Relaxed structures from a DFT study of V on Ir's site at the 1/2⟨110⟩ edge dislocation in Ir (Fm-3m)

They can include metastable forms and reference structures, such as a clean host or a free molecule. Learned potentials proposed many of the starting structures, and made any amorphous part.

The defect in the perfect supercell (Ir287V), relaxed in PBEsol with the first 48 atoms held:
288
Lattice="21.6691 0 0 10.8345 19.9043 0 0 0 9.383" pbc="T T T"
Ir 5.417 6.635 0
Ir 8.126 6.635 0
Ir 10.835 6.635 0
Ir 13.543 6.635 0
Ir 9.48 2.212 0.782
Ir 17.606 8.846 0.782
Ir 20.315 8.846 0.782
Ir 23.023 8.846 0.782
Ir 20.315 15.481 0.782
Ir 8.126 4.423 1.564
Ir 10.835 4.423 1.564
Ir 18.96 11.058 1.564
Ir 21.669 11.058 1.564
Ir 9.48 0 2.346
Ir 6.772 6.635 2.346
Ir 9.48 6.635 2.346
Ir 12.189 6.635 2.346
Ir 20.315 13.27 2.346
Ir 16.252 8.846 3.128
Ir 18.96 8.846 3.128
Ir 21.669 8.846 3.128
Ir 24.378 8.846 3.128
Ir 9.48 4.423 3.91
Ir 20.315 11.058 3.91
Ir 5.417 6.635 4.692
Ir 8.126 6.635 4.692
Ir 10.835 6.635 4.692
Ir 13.543 6.635 4.692
Ir 9.48 2.212 5.473
Ir 17.606 8.846 5.473
Ir 20.315 8.846 5.473
Ir 23.023 8.846 5.473
Ir 20.315 15.481 5.473
Ir 8.126 4.423 6.255
Ir 10.835 4.423 6.255
Ir 18.96 11.058 6.255
Ir 21.669 11.058 6.255
Ir 9.48 0 7.037
Ir 6.772 6.635 7.037
Ir 9.48 6.635 7.037
Ir 12.189 6.635 7.037
Ir 20.315 13.27 7.037
Ir 16.252 8.846 7.819
Ir 18.96 8.846 7.819
Ir 21.669 8.846 7.819
Ir 24.378 8.846 7.819
Ir 9.48 4.423 8.601
Ir 20.315 11.058 8.601
Ir 5.416 0.001 0.001
Ir 8.126 0 0
Ir 10.835 0 0
Ir 13.544 0.001 0.001
Ir 16.252 6.635 0
Ir 18.961 6.634 0.001
Ir 21.668 6.634 0.001
Ir 24.377 6.635 0
Ir 10.832 13.275 -0.001
Ir 16.251 13.27 -0.001
Ir 18.961 13.27 0
Ir 21.669 13.269 0
Ir 24.378 13.27 -0.001
Ir 13.537 19.902 0
Ir 27.092 19.902 0
Ir 1.361 2.223 0.785
Ir 4.064 2.211 0.782
Ir 6.772 2.212 0.783
Ir 12.188 2.212 0.782
Ir 14.897 2.211 0.782
Ir 17.599 2.223 0.785
Ir 20.314 2.206 0.779
Ir 6.772 8.845 0.782
Ir 9.48 8.847 0.781
Ir 12.189 8.846 0.782
Ir 14.897 8.846 0.782
Ir 25.732 8.846 0.782
Ir 9.48 15.508 0.765
Ir 12.183 15.485 0.779
Ir 14.893 15.484 0.779
Ir 17.606 15.481 0.781
Ir 23.024 15.481 0.781
Ir 25.736 15.483 0.779
Ir 28.446 15.485 0.78
Ir 10.817 17.694 1.536
Ir 29.811 17.693 1.536
Ir 2.708 4.421 1.564
Ir 5.418 4.423 1.564
Ir 13.543 4.423 1.564
Ir 16.252 4.421 1.564
Ir 18.961 4.423 1.563
Ir 21.668 4.423 1.563
Ir 8.126 11.058 1.563
Ir 10.835 11.058 1.564
Ir 13.542 11.059 1.563
Ir 16.252 11.058 1.563
Ir 24.378 11.057 1.563
Ir 27.087 11.059 1.563
Ir 13.536 17.694 1.562
Ir 16.252 17.692 1.566
Ir 18.961 17.693 1.564
Ir 21.669 17.693 1.564
Ir 24.377 17.692 1.566
Ir 27.092 17.694 1.562
Ir 4.059 -0.002 2.344
Ir 6.771 0 2.346
Ir 12.189 0 2.346
Ir 14.901 -0.001 2.344
Ir 17.609 -0.002 2.341
Ir 4.062 6.632 2.346
Ir 14.899 6.632 2.346
Ir 17.606 6.635 2.346
Ir 20.315 6.633 2.349
Ir 23.023 6.635 2.346
Ir 12.186 13.274 2.345
Ir 14.897 13.27 2.344
Ir 17.605 13.27 2.345
Ir 23.024 13.27 2.345
Ir 25.733 13.27 2.344
Ir 28.444 13.273 2.344
Ir 12.185 19.902 2.341
Ir 31.148 19.899 2.344
Ir 9.48 13.26 2.354
Ir 2.708 2.21 3.129
Ir 5.417 2.211 3.128
Ir 8.126 2.211 3.128
Ir 10.835 2.211 3.128
Ir 13.543 2.211 3.128
Ir 16.252 2.21 3.129
Ir 18.96 2.208 3.123
Ir 21.669 2.208 3.123
Ir 5.418 8.847 3.127
Ir 8.126 8.847 3.127
Ir 10.835 8.846 3.127
Ir 13.543 8.847 3.127
Ir 10.832 15.487 3.127
Ir 13.54 15.483 3.125
Ir 16.251 15.482 3.127
Ir 18.96 15.481 3.127
Ir 21.669 15.481 3.127
Ir 24.378 15.481 3.127
Ir 27.089 15.483 3.125
Ir 29.798 15.487 3.127
Ir 4.063 4.422 3.91
Ir 6.771 4.423 3.91
Ir 12.189 4.423 3.91
Ir 14.897 4.422 3.91
Ir 17.607 4.422 3.909
Ir 20.315 4.421 3.91
Ir 23.023 4.421 3.91
Ir 6.772 11.06 3.91
Ir 9.48 11.06 3.909
Ir 12.188 11.059 3.91
Ir 14.898 11.059 3.909
Ir 17.606 11.059 3.909
Ir 23.024 11.058 3.909
Ir 25.732 11.059 3.909
Ir 12.201 17.692 3.91
Ir 14.9 17.693 3.91
Ir 17.608 17.693 3.91
Ir 20.315 17.693 3.91
Ir 23.021 17.692 3.909
Ir 25.73 17.692 3.909
Ir 28.428 17.693 3.909
Ir 31.149 17.693 3.91
Ir 2.706 -0.002 4.694
Ir 5.417 0 4.692
Ir 8.126 0 4.692
Ir 10.835 0 4.692
Ir 13.544 -0.001 4.692
Ir 16.255 -0.002 4.694
Ir 16.252 6.634 4.692
Ir 18.961 6.635 4.692
Ir 21.669 6.634 4.692
Ir 24.377 6.634 4.692
Ir 8.126 13.273 4.696
Ir 10.835 13.273 4.696
Ir 13.543 13.271 4.69
Ir 16.252 13.27 4.691
Ir 18.96 13.27 4.691
Ir 21.669 13.27 4.691
Ir 24.378 13.27 4.691
Ir 27.087 13.271 4.69
Ir 10.832 19.899 4.692
Ir 29.798 19.898 4.692
Ir 1.351 2.208 5.475
Ir 4.063 2.211 5.475
Ir 6.771 2.211 5.474
Ir 12.19 2.211 5.474
Ir 14.898 2.211 5.475
Ir 17.609 2.207 5.474
Ir 20.315 2.221 5.465
Ir 6.772 8.846 5.473
Ir 9.48 8.849 5.471
Ir 12.189 8.846 5.473
Ir 14.896 8.849 5.473
Ir 25.733 8.849 5.474
Ir 9.481 15.486 5.475
Ir 12.186 15.483 5.478
Ir 14.894 15.482 5.475
Ir 17.606 15.481 5.473
Ir 23.024 15.481 5.473
Ir 25.736 15.483 5.475
Ir 28.444 15.483 5.478
Ir 2.708 4.422 6.256
Ir 5.417 4.424 6.256
Ir 13.543 4.423 6.256
Ir 16.253 4.422 6.256
Ir 18.96 4.423 6.256
Ir 21.669 4.423 6.256
Ir 8.127 11.058 6.256
Ir 10.834 11.058 6.256
Ir 13.543 11.06 6.255
Ir 16.252 11.058 6.256
Ir 24.377 11.058 6.255
Ir 27.087 11.06 6.255
Ir 10.818 17.693 6.282
Ir 13.537 17.692 6.257
Ir 16.252 17.693 6.253
Ir 18.961 17.693 6.255
Ir 21.669 17.693 6.255
Ir 24.378 17.693 6.253
Ir 27.094 17.691 6.257
Ir 29.812 17.692 6.283
Ir 6.771 0 7.038
Ir 12.189 0 7.038
Ir 4.063 6.635 7.037
Ir 14.898 6.635 7.037
Ir 17.606 6.635 7.037
Ir 20.315 6.634 7.038
Ir 23.023 6.636 7.038
Ir 9.481 13.275 7.04
Ir 12.196 13.258 7.034
Ir 14.898 13.27 7.037
Ir 17.607 13.269 7.037
Ir 23.023 13.27 7.036
Ir 25.731 13.27 7.037
Ir 28.434 13.258 7.034
Ir 12.183 19.901 7.039
Ir 14.894 19.902 7.04
Ir 25.736 19.902 7.04
Ir 28.447 19.9 7.04
Ir 31.149 19.878 7.054
Ir 2.705 2.209 7.821
Ir 5.417 2.211 7.82
Ir 8.126 2.212 7.819
Ir 10.834 2.211 7.819
Ir 13.544 2.211 7.82
Ir 16.255 2.208 7.821
Ir 18.963 2.206 7.82
Ir 21.667 2.206 7.82
Ir 5.418 8.846 7.819
Ir 8.127 8.847 7.818
Ir 10.834 8.847 7.819
Ir 13.543 8.846 7.819
Ir 10.819 15.507 7.827
Ir 13.537 15.484 7.819
Ir 16.251 15.48 7.819
Ir 18.96 15.481 7.819
Ir 21.669 15.481 7.819
Ir 24.379 15.48 7.819
Ir 27.093 15.483 7.819
Ir 29.811 15.506 7.827
Ir 4.063 4.423 8.601
Ir 6.772 4.423 8.601
Ir 12.189 4.423 8.601
Ir 14.898 4.423 8.601
Ir 17.607 4.424 8.6
Ir 20.315 4.418 8.601
Ir 23.023 4.424 8.6
Ir 6.772 11.057 8.602
Ir 9.48 11.063 8.601
Ir 12.188 11.057 8.602
Ir 14.897 11.059 8.602
Ir 17.606 11.058 8.601
Ir 23.023 11.058 8.601
Ir 25.732 11.058 8.601
Ir 12.156 17.693 8.601
Ir 14.906 17.693 8.6
Ir 17.602 17.692 8.601
Ir 20.315 17.693 8.601
Ir 23.028 17.693 8.601
Ir 25.723 17.692 8.602
Ir 28.473 17.693 8.601
V 31.149 17.692 8.601
Ir 8.129 13.275 9.382
Ir 13.54 13.273 9.382
Ir 27.09 13.272 9.382
Ir 29.811 19.879 9.375
Ir 32.488 19.88 9.375
